Relaxed structures from a DFT study of the reaction Cu* + BF3(g) → [1 B in Cu's place, with 2 F adsorbed]* + CuF(g) at a top Cu atom (originally bonded to 1 O) on bare Cu2O(111)

They can include metastable forms and reference structures, such as a clean host or a free molecule. Learned potentials proposed many of the starting structures, and made any amorphous part.

A slab (BCu63F2O32), relaxed in r2SCAN+rVV10 with the first 48 atoms held:
98
Lattice="11.9648 0 0 -5.9824 10.3618 0 0 0 27.5" pbc="T T F"
O 3.5 1.739 6
O 9.482 1.739 6
O 0.509 6.92 6
O 6.491 6.92 6
Cu -1.04 2.603 6.627
Cu 4.942 2.603 6.627
Cu -4.031 7.784 6.627
Cu 1.951 7.784 6.627
Cu 3.378 0.077 6.687
Cu 9.361 0.077 6.687
Cu 2.124 2.662 6.716
Cu 8.107 2.662 6.716
Cu 0.387 5.258 6.687
Cu 6.369 5.258 6.687
Cu -0.867 7.843 6.716
Cu 5.116 7.843 6.716
O 0.505 3.472 7.111
O 6.487 3.472 7.111
O -2.486 8.653 7.111
O 3.496 8.653 7.111
Cu -2.011 4.684 7.224
Cu 3.971 4.684 7.224
Cu -5.002 9.865 7.224
Cu 0.98 9.865 7.224
O -0.15 0.395 8.472
O 5.833 0.395 8.472
O -3.141 5.576 8.472
O 2.841 5.576 8.472
Cu 0.05 3.676 8.914
Cu 6.032 3.676 8.914
Cu -2.941 8.857 8.914
Cu 3.041 8.857 8.914
Cu 1.334 1.229 9.211
Cu 4.325 1.218 9.158
Cu 7.316 1.229 9.211
Cu 10.307 1.218 9.158
Cu -1.658 6.41 9.211
Cu 1.334 6.399 9.158
Cu 4.325 6.41 9.211
Cu 7.316 6.399 9.158
Cu 2.772 3.872 9.252
Cu 8.754 3.872 9.252
Cu -0.219 9.053 9.252
Cu 5.763 9.053 9.252
O 2.842 2.11 9.836
O 8.824 2.11 9.836
O -0.149 7.291 9.836
O 5.833 7.291 9.836
O -0.189 3.798 10.736
O 5.599 3.912 10.7
O 2.711 8.947 10.735
O -3.275 9.051 10.719
Cu -0.061 2.004 11.221
Cu -1.726 4.647 11.334
Cu 7.168 4.669 11.34
Cu -3.251 7.32 11.343
Cu 1.256 9.924 11.333
Cu -1.773 9.97 11.278
Cu 5.694 2.181 11.358
Cu 4.233 9.805 11.392
Cu 1.276 4.677 11.493
Cu 4.132 4.755 11.499
Cu 2.677 7.241 11.515
Cu -4.767 9.829 11.489
Cu 2.713 1.962 11.674
Cu -0.183 6.98 11.666
Cu 5.638 7.419 11.664
Cu 8.579 2.152 11.753
O 5.731 0.439 11.946
O 8.71 5.562 11.867
O 11.682 0.339 12.089
O 2.682 5.565 12.238
Cu 10.53 1.434 13.155
Cu 7.023 2.808 13.433
O 2.655 1.861 13.524
O -0.225 6.705 13.515
O 5.483 7.431 13.501
Cu -0.626 9.788 13.504
Cu 8.281 0.658 13.592
Cu 5.586 5.586 13.631
Cu 0.967 2.574 13.737
Cu 4.167 2.9 13.673
Cu -0.501 4.871 13.673
Cu 8.565 5.349 13.685
Cu 1.081 8.021 13.732
Cu 7.223 8.026 13.73
Cu 3.884 8.358 13.666
Cu 2.851 0.035 13.78
Cu -1.739 7.698 13.867
O -0.734 3.098 14.093
O 5.627 3.846 14.081
O 2.359 9.235 14.109
Cu 9.222 2.966 14.2
O -3.166 8.677 14.328
O 8.573 4.492 15.326
B 7.54 4.534 16.181
F 6.796 5.636 16.322
F 7.25 3.511 16.973

A slab (BCu63F2O32), relaxed in r2SCAN+rVV10 with the first 48 atoms held:
98
Lattice="11.9648 0 0 -5.9824 10.3618 0 0 0 27.5" pbc="T T F"
O 3.5 1.739 6
O 9.482 1.739 6
O 0.509 6.92 6
O 6.491 6.92 6
Cu -1.04 2.603 6.627
Cu 4.942 2.603 6.627
Cu -4.031 7.784 6.627
Cu 1.951 7.784 6.627
Cu 3.378 0.077 6.687
Cu 9.361 0.077 6.687
Cu 2.124 2.662 6.716
Cu 8.107 2.662 6.716
Cu 0.387 5.258 6.687
Cu 6.369 5.258 6.687
Cu -0.867 7.843 6.716
Cu 5.116 7.843 6.716
O 0.505 3.472 7.111
O 6.487 3.472 7.111
O -2.486 8.653 7.111
O 3.496 8.653 7.111
Cu -2.011 4.684 7.224
Cu 3.971 4.684 7.224
Cu -5.002 9.865 7.224
Cu 0.98 9.865 7.224
O -0.15 0.395 8.472
O 5.833 0.395 8.472
O -3.141 5.576 8.472
O 2.841 5.576 8.472
Cu 0.05 3.676 8.914
Cu 6.032 3.676 8.914
Cu -2.941 8.857 8.914
Cu 3.041 8.857 8.914
Cu 1.334 1.229 9.211
Cu 4.325 1.218 9.158
Cu 7.316 1.229 9.211
Cu 10.307 1.218 9.158
Cu -1.658 6.41 9.211
Cu 1.334 6.399 9.158
Cu 4.325 6.41 9.211
Cu 7.316 6.399 9.158
Cu 2.772 3.872 9.252
Cu 8.754 3.872 9.252
Cu -0.219 9.053 9.252
Cu 5.763 9.053 9.252
O 2.842 2.11 9.836
O 8.824 2.11 9.836
O -0.149 7.291 9.836
O 5.833 7.291 9.836
O -0.197 3.773 10.742
O 5.619 3.922 10.712
O 2.701 8.928 10.737
O -3.264 9.045 10.724
Cu -0.114 1.973 11.23
Cu 5.663 2.182 11.328
Cu -1.72 4.645 11.345
Cu 7.192 4.699 11.319
Cu -1.772 9.983 11.287
Cu -3.221 7.313 11.354
Cu 1.272 9.938 11.353
Cu 1.263 4.653 11.511
Cu 4.134 4.754 11.488
Cu 2.67 7.214 11.509
Cu 4.183 9.809 11.464
Cu -4.748 9.859 11.477
Cu 8.908 1.929 11.732
Cu 2.755 2.049 11.687
Cu -0.221 6.965 11.661
Cu 5.62 7.37 11.66
O 8.734 5.565 11.918
O 5.736 0.458 11.953
O 11.676 0.3 12.107
O 2.676 5.539 12.246
Cu 7.189 2.614 13.191
Cu 10.764 1.47 13.329
O 2.718 1.972 13.542
O -0.31 6.697 13.508
O 5.467 7.411 13.494
Cu -0.605 9.821 13.528
Cu 8.493 0.542 13.592
Cu 5.642 5.573 13.646
Cu 2.861 0.129 13.748
Cu -0.566 4.868 13.738
Cu 8.354 5.232 13.7
Cu 7.202 8.024 13.713
Cu 3.854 8.287 13.706
Cu 1.02 2.665 13.806
Cu 4.3 2.885 13.757
Cu -1.789 7.747 13.834
Cu 1.018 7.984 13.765
O 5.876 3.766 14.091
O 2.327 9.15 14.166
Cu 9.269 2.978 14.319
O -0.711 3.11 14.266
O -3.206 8.759 14.255
O 8.034 4.146 15.159
B 6.632 3.867 15.46
F 6.468 2.663 16.103
F 6.052 4.942 16.12

A slab (BCu63F2O32), relaxed in r2SCAN+rVV10 with the first 48 atoms held:
98
Lattice="11.9648 0 0 -5.9824 10.3618 0 0 0 27.5" pbc="T T F"
O 3.5 1.739 6
O 9.482 1.739 6
O 0.509 6.92 6
O 6.491 6.92 6
Cu -1.04 2.603 6.627
Cu 4.942 2.603 6.627
Cu -4.031 7.784 6.627
Cu 1.951 7.784 6.627
Cu 3.378 0.077 6.687
Cu 9.361 0.077 6.687
Cu 2.124 2.662 6.716
Cu 8.107 2.662 6.716
Cu 0.387 5.258 6.687
Cu 6.369 5.258 6.687
Cu -0.867 7.843 6.716
Cu 5.116 7.843 6.716
O 0.505 3.472 7.111
O 6.487 3.472 7.111
O -2.486 8.653 7.111
O 3.496 8.653 7.111
Cu -2.011 4.684 7.224
Cu 3.971 4.684 7.224
Cu -5.002 9.865 7.224
Cu 0.98 9.865 7.224
O -0.15 0.395 8.472
O 5.833 0.395 8.472
O -3.141 5.576 8.472
O 2.841 5.576 8.472
Cu 0.05 3.676 8.914
Cu 6.032 3.676 8.914
Cu -2.941 8.857 8.914
Cu 3.041 8.857 8.914
Cu 1.334 1.229 9.211
Cu 4.325 1.218 9.158
Cu 7.316 1.229 9.211
Cu 10.307 1.218 9.158
Cu -1.658 6.41 9.211
Cu 1.334 6.399 9.158
Cu 4.325 6.41 9.211
Cu 7.316 6.399 9.158
Cu 2.772 3.872 9.252
Cu 8.754 3.872 9.252
Cu -0.219 9.053 9.252
Cu 5.763 9.053 9.252
O 2.842 2.11 9.836
O 8.824 2.11 9.836
O -0.149 7.291 9.836
O 5.833 7.291 9.836
O -0.196 3.773 10.742
O 5.612 3.927 10.708
O 2.695 8.93 10.736
O -3.25 9.044 10.725
Cu -0.113 1.972 11.222
Cu 5.645 2.186 11.32
Cu -1.723 4.64 11.346
Cu 7.184 4.704 11.317
Cu -1.762 9.988 11.291
Cu -3.218 7.313 11.359
Cu 1.27 9.943 11.351
Cu 1.264 4.655 11.509
Cu 4.13 4.76 11.488
Cu 2.674 7.217 11.506
Cu 4.185 9.805 11.452
Cu -4.735 9.853 11.476
Cu 8.948 1.951 11.737
Cu 2.758 2.051 11.688
Cu -0.232 6.962 11.66
Cu 5.618 7.354 11.661
O 8.731 5.562 11.915
O 5.743 0.469 11.962
O 11.683 0.292 12.092
O 2.672 5.545 12.249
Cu 7.185 2.596 13.167
Cu 10.804 1.456 13.334
O 2.727 1.979 13.544
O -0.323 6.688 13.507
O 5.471 7.399 13.496
Cu -0.612 9.814 13.526
Cu 8.515 0.533 13.576
Cu 5.659 5.562 13.648
Cu 2.864 0.134 13.748
Cu -0.572 4.858 13.743
Cu 8.375 5.189 13.69
Cu 7.199 8.035 13.703
Cu 3.854 8.278 13.678
Cu 1.03 2.669 13.814
Cu 4.313 2.885 13.76
Cu -1.797 7.746 13.837
Cu 1.009 7.973 13.754
O 5.895 3.757 14.093
O 2.326 9.139 14.136
Cu 9.263 2.925 14.293
O -0.704 3.099 14.274
O -3.211 8.765 14.258
O 8.064 4.116 15.157
B 6.659 3.843 15.46
F 6.489 2.634 16.092
F 6.088 4.914 16.131

A slab (BCu63F2O32), relaxed in r2SCAN+rVV10 with the first 48 atoms held:
98
Lattice="11.9648 0 0 -5.9824 10.3618 0 0 0 27.5" pbc="T T F"
O 3.5 1.739 6
O 9.482 1.739 6
O 0.509 6.92 6
O 6.491 6.92 6
Cu -1.04 2.603 6.627
Cu 4.942 2.603 6.627
Cu -4.031 7.784 6.627
Cu 1.951 7.784 6.627
Cu 3.378 0.077 6.687
Cu 9.361 0.077 6.687
Cu 2.124 2.662 6.716
Cu 8.107 2.662 6.716
Cu 0.387 5.258 6.687
Cu 6.369 5.258 6.687
Cu -0.867 7.843 6.716
Cu 5.116 7.843 6.716
O 0.505 3.472 7.111
O 6.487 3.472 7.111
O -2.486 8.653 7.111
O 3.496 8.653 7.111
Cu -2.011 4.684 7.224
Cu 3.971 4.684 7.224
Cu -5.002 9.865 7.224
Cu 0.98 9.865 7.224
O -0.15 0.395 8.472
O 5.833 0.395 8.472
O -3.141 5.576 8.472
O 2.841 5.576 8.472
Cu 0.05 3.676 8.914
Cu 6.032 3.676 8.914
Cu -2.941 8.857 8.914
Cu 3.041 8.857 8.914
Cu 1.334 1.229 9.211
Cu 4.325 1.218 9.158
Cu 7.316 1.229 9.211
Cu 10.307 1.218 9.158
Cu -1.658 6.41 9.211
Cu 1.334 6.399 9.158
Cu 4.325 6.41 9.211
Cu 7.316 6.399 9.158
Cu 2.772 3.872 9.252
Cu 8.754 3.872 9.252
Cu -0.219 9.053 9.252
Cu 5.763 9.053 9.252
O 2.842 2.11 9.836
O 8.824 2.11 9.836
O -0.149 7.291 9.836
O 5.833 7.291 9.836
O -0.215 3.818 10.734
O 5.598 3.923 10.692
O 2.692 8.948 10.727
O -3.248 9.076 10.722
Cu -0.099 2.013 11.189
Cu 7.164 4.687 11.328
Cu -3.239 7.346 11.347
Cu -1.748 9.997 11.29
Cu 5.7 2.197 11.356
Cu -1.749 4.663 11.364
Cu 4.219 9.792 11.377
Cu 1.267 9.938 11.36
Cu 1.261 4.683 11.484
Cu 4.115 4.77 11.45
Cu 2.699 7.229 11.472
Cu -4.752 9.848 11.468
Cu 2.735 2.02 11.679
Cu -0.201 7.006 11.667
Cu 5.593 7.392 11.665
Cu 8.775 2.219 11.768
O 8.684 5.594 11.882
O 11.671 0.328 12.04
O 5.754 0.468 11.971
O 2.67 5.567 12.228
Cu 10.757 1.495 13.253
Cu 7.108 2.843 13.385
O 2.709 1.923 13.529
O -0.24 6.772 13.516
O 5.471 7.421 13.509
Cu -0.655 9.823 13.52
Cu 8.454 0.731 13.589
Cu 5.651 5.584 13.64
Cu 3.888 8.382 13.63
Cu 4.245 2.922 13.651
Cu -0.463 4.936 13.699
Cu 8.611 5.387 13.709
Cu 7.199 8.04 13.737
Cu 1.069 8.074 13.73
Cu 2.849 0.096 13.788
Cu 1.027 2.642 13.753
Cu -1.76 7.747 13.902
O 2.366 9.289 14.021
Cu 9.299 3.039 14.135
O 5.717 3.844 14.069
O -0.646 3.184 14.218
O -3.204 8.733 14.307
O 8.82 4.606 15.368
B -2.391 5.053 16.373
F -1.865 6.289 16.373
F -2.116 4.306 17.433

A slab (BCu63F2O32, net moment 2 μB), relaxed in r2SCAN+rVV10 with the first 48 atoms held:
98
Lattice="11.9648 0 0 -5.9824 10.3618 0 0 0 27.5" pbc="T T F"
O 3.5 1.739 6
O 9.482 1.739 6
O 0.509 6.92 6
O 6.491 6.92 6
Cu -1.04 2.603 6.627
Cu 4.942 2.603 6.627
Cu -4.031 7.784 6.627
Cu 1.951 7.784 6.627
Cu 3.378 0.077 6.687
Cu 9.361 0.077 6.687
Cu 2.124 2.662 6.716
Cu 8.107 2.662 6.716
Cu 0.387 5.258 6.687
Cu 6.369 5.258 6.687
Cu -0.867 7.843 6.716
Cu 5.116 7.843 6.716
O 0.505 3.472 7.111
O 6.487 3.472 7.111
O -2.486 8.653 7.111
O 3.496 8.653 7.111
Cu -2.011 4.684 7.224
Cu 3.971 4.684 7.224
Cu -5.002 9.865 7.224
Cu 0.98 9.865 7.224
O -0.15 0.395 8.472
O 5.833 0.395 8.472
O -3.141 5.576 8.472
O 2.841 5.576 8.472
Cu 0.05 3.676 8.914
Cu 6.032 3.676 8.914
Cu -2.941 8.857 8.914
Cu 3.041 8.857 8.914
Cu 1.334 1.229 9.211
Cu 4.325 1.218 9.158
Cu 7.316 1.229 9.211
Cu 10.307 1.218 9.158
Cu -1.658 6.41 9.211
Cu 1.334 6.399 9.158
Cu 4.325 6.41 9.211
Cu 7.316 6.399 9.158
Cu 2.772 3.872 9.252
Cu 8.754 3.872 9.252
Cu -0.219 9.053 9.252
Cu 5.763 9.053 9.252
O 2.842 2.11 9.836
O 8.824 2.11 9.836
O -0.149 7.291 9.836
O 5.833 7.291 9.836
O -0.205 3.802 10.734
O 5.586 3.909 10.693
O 2.699 8.949 10.73
O -3.246 9.04 10.723
Cu -0.074 2.009 11.222
Cu -1.744 4.65 11.343
Cu 7.151 4.668 11.338
Cu 1.249 9.923 11.344
Cu -1.752 9.976 11.278
Cu 5.702 2.185 11.366
Cu -3.244 7.311 11.352
Cu 4.226 9.806 11.372
Cu 1.265 4.677 11.485
Cu 4.113 4.749 11.48
Cu 2.672 7.243 11.509
Cu -4.744 9.818 11.479
Cu 2.698 1.948 11.67
Cu -0.203 7 11.671
Cu 5.632 7.415 11.664
Cu 8.615 2.18 11.763
O 8.684 5.557 11.883
O 5.74 0.452 11.975
O 11.695 0.322 12.052
O 2.672 5.566 12.227
Cu 10.563 1.377 13.166
Cu 7.044 2.873 13.446
O 2.655 1.827 13.518
O -0.219 6.709 13.517
O 5.472 7.441 13.503
Cu -0.649 9.749 13.493
Cu 8.282 0.681 13.589
Cu 4.148 2.891 13.641
Cu 5.577 5.598 13.619
Cu 0.973 2.545 13.738
Cu -0.462 4.869 13.667
Cu 8.629 5.328 13.706
Cu 1.083 8.021 13.738
Cu 7.212 8.039 13.727
Cu 3.875 8.383 13.651
Cu 2.845 0.003 13.784
Cu -1.742 7.678 13.912
O 5.595 3.856 14.029
Cu 9.255 2.952 14.147
O -0.707 3.102 14.105
O 2.349 9.252 14.097
O -3.179 8.655 14.36
O 8.814 4.531 15.36
B -2.399 4.958 16.378
F -1.882 6.195 16.407
F -2.122 4.185 17.418

A slab (BCu63F2O32), relaxed in r2SCAN+rVV10 with the first 48 atoms held:
98
Lattice="11.9648 0 0 -5.9824 10.3618 0 0 0 27.5" pbc="T T F"
O 3.5 1.739 6
O 9.482 1.739 6
O 0.509 6.92 6
O 6.491 6.92 6
Cu -1.04 2.603 6.627
Cu 4.942 2.603 6.627
Cu -4.031 7.784 6.627
Cu 1.951 7.784 6.627
Cu 3.378 0.077 6.687
Cu 9.361 0.077 6.687
Cu 2.124 2.662 6.716
Cu 8.107 2.662 6.716
Cu 0.387 5.258 6.687
Cu 6.369 5.258 6.687
Cu -0.867 7.843 6.716
Cu 5.116 7.843 6.716
O 0.505 3.472 7.111
O 6.487 3.472 7.111
O -2.486 8.653 7.111
O 3.496 8.653 7.111
Cu -2.011 4.684 7.224
Cu 3.971 4.684 7.224
Cu -5.002 9.865 7.224
Cu 0.98 9.865 7.224
O -0.15 0.395 8.472
O 5.833 0.395 8.472
O -3.141 5.576 8.472
O 2.841 5.576 8.472
Cu 0.05 3.676 8.914
Cu 6.032 3.676 8.914
Cu -2.941 8.857 8.914
Cu 3.041 8.857 8.914
Cu 1.334 1.229 9.211
Cu 4.325 1.218 9.158
Cu 7.316 1.229 9.211
Cu 10.307 1.218 9.158
Cu -1.658 6.41 9.211
Cu 1.334 6.399 9.158
Cu 4.325 6.41 9.211
Cu 7.316 6.399 9.158
Cu 2.772 3.872 9.252
Cu 8.754 3.872 9.252
Cu -0.219 9.053 9.252
Cu 5.763 9.053 9.252
O 2.842 2.11 9.836
O 8.824 2.11 9.836
O -0.149 7.291 9.836
O 5.833 7.291 9.836
O 5.673 3.792 10.703
O -0.169 3.933 10.735
O 2.758 8.832 10.743
O -3.328 9.097 10.711
Cu 7.198 4.706 11.277
Cu -1.688 4.796 11.349
Cu 4.189 9.899 11.267
Cu 5.73 2.075 11.439
Cu -0.212 2.218 11.433
Cu -3.294 7.374 11.387
Cu 1.287 9.714 11.445
Cu -1.795 9.88 11.404
Cu -4.795 10 11.393
Cu 1.353 4.691 11.534
Cu 2.788 7.12 11.497
Cu 4.237 4.611 11.586
Cu 8.716 1.835 11.656
Cu 2.792 2.216 11.678
Cu 5.77 7.023 11.674
Cu -0.302 7.257 11.667
O 8.712 5.609 11.898
O 5.768 0.293 11.987
O 11.623 0.479 12.006
O 2.811 5.481 12.31
O 8.64 1.615 13.493
O 2.791 2.295 13.521
Cu 8.496 4.559 13.469
O 5.788 6.699 13.516
O -0.504 7.249 13.5
Cu 5.335 9.662 13.454
Cu 7.018 2.654 13.609
Cu 4.626 2.881 13.595
Cu 6.025 4.816 13.569
Cu 2.632 0.474 13.696
Cu 1.118 3.051 13.652
Cu -0.567 5.416 13.729
Cu -2.036 8.238 13.706
Cu 5.613 0.484 13.807
Cu 10.067 2.726 13.786
Cu 1.187 7.938 13.764
Cu 7.098 7.972 13.757
Cu 2.839 10.18 13.835
Cu 4.253 7.623 13.909
O -0.466 3.696 14.239
O -3.546 9.114 14.158
O 2.771 8.482 14.418
O 5.554 0.485 15.591
F 4.48 2.546 16
B 5.039 1.371 16.417
F 5.014 1.208 17.734

A slab (BCu63F2O32, net moment 2 μB), relaxed in r2SCAN+rVV10 with the first 48 atoms held:
98
Lattice="11.9648 0 0 -5.9824 10.3618 0 0 0 27.5" pbc="T T F"
O 3.5 1.739 6
O 9.482 1.739 6
O 0.509 6.92 6
O 6.491 6.92 6
Cu -1.04 2.603 6.627
Cu 4.942 2.603 6.627
Cu -4.031 7.784 6.627
Cu 1.951 7.784 6.627
Cu 3.378 0.077 6.687
Cu 9.361 0.077 6.687
Cu 2.124 2.662 6.716
Cu 8.107 2.662 6.716
Cu 0.387 5.258 6.687
Cu 6.369 5.258 6.687
Cu -0.867 7.843 6.716
Cu 5.116 7.843 6.716
O 0.505 3.472 7.111
O 6.487 3.472 7.111
O -2.486 8.653 7.111
O 3.496 8.653 7.111
Cu -2.011 4.684 7.224
Cu 3.971 4.684 7.224
Cu -5.002 9.865 7.224
Cu 0.98 9.865 7.224
O -0.15 0.395 8.472
O 5.833 0.395 8.472
O -3.141 5.576 8.472
O 2.841 5.576 8.472
Cu 0.05 3.676 8.914
Cu 6.032 3.676 8.914
Cu -2.941 8.857 8.914
Cu 3.041 8.857 8.914
Cu 1.334 1.229 9.211
Cu 4.325 1.218 9.158
Cu 7.316 1.229 9.211
Cu 10.307 1.218 9.158
Cu -1.658 6.41 9.211
Cu 1.334 6.399 9.158
Cu 4.325 6.41 9.211
Cu 7.316 6.399 9.158
Cu 2.772 3.872 9.252
Cu 8.754 3.872 9.252
Cu -0.219 9.053 9.252
Cu 5.763 9.053 9.252
O 2.842 2.11 9.836
O 8.824 2.11 9.836
O -0.149 7.291 9.836
O 5.833 7.291 9.836
O 5.672 3.789 10.704
O -0.165 3.925 10.74
O 2.765 8.825 10.746
O -3.323 9.112 10.709
Cu 7.204 4.695 11.275
Cu 4.196 9.899 11.264
Cu 5.746 2.07 11.435
Cu -1.68 4.8 11.351
Cu -3.278 7.383 11.373
Cu -1.78 9.872 11.401
Cu -4.795 10 11.396
Cu -0.211 2.218 11.458
Cu 2.781 7.114 11.505
Cu 1.298 9.709 11.45
Cu 4.239 4.611 11.587
Cu 1.344 4.677 11.563
Cu 8.741 1.835 11.656
Cu 2.798 2.235 11.673
Cu 5.776 7.033 11.677
Cu -0.304 7.224 11.666
O 8.711 5.616 11.877
O 5.778 0.29 11.99
O 11.628 0.478 12.02
O 2.808 5.474 12.317
O 8.662 1.607 13.494
O 2.83 2.305 13.515
Cu 8.579 4.566 13.455
O 5.806 6.713 13.521
O -0.504 7.202 13.5
Cu 5.326 9.658 13.459
Cu 7.061 2.678 13.584
Cu 4.666 2.892 13.603
Cu 1.148 3.047 13.649
Cu 6.071 4.835 13.555
Cu 2.677 0.483 13.679
Cu -0.569 5.366 13.732
Cu 7.116 7.991 13.747
Cu -2.028 8.212 13.683
Cu 5.663 0.495 13.81
Cu 10.097 2.702 13.805
Cu 1.18 7.914 13.759
Cu 2.834 10.167 13.835
Cu 4.254 7.616 13.907
O -3.514 9.125 14.142
O -0.432 3.657 14.286
O 2.763 8.465 14.41
O 5.645 0.526 15.595
F 4.514 2.561 15.981
B 5.131 1.42 16.414
F 5.162 1.301 17.735
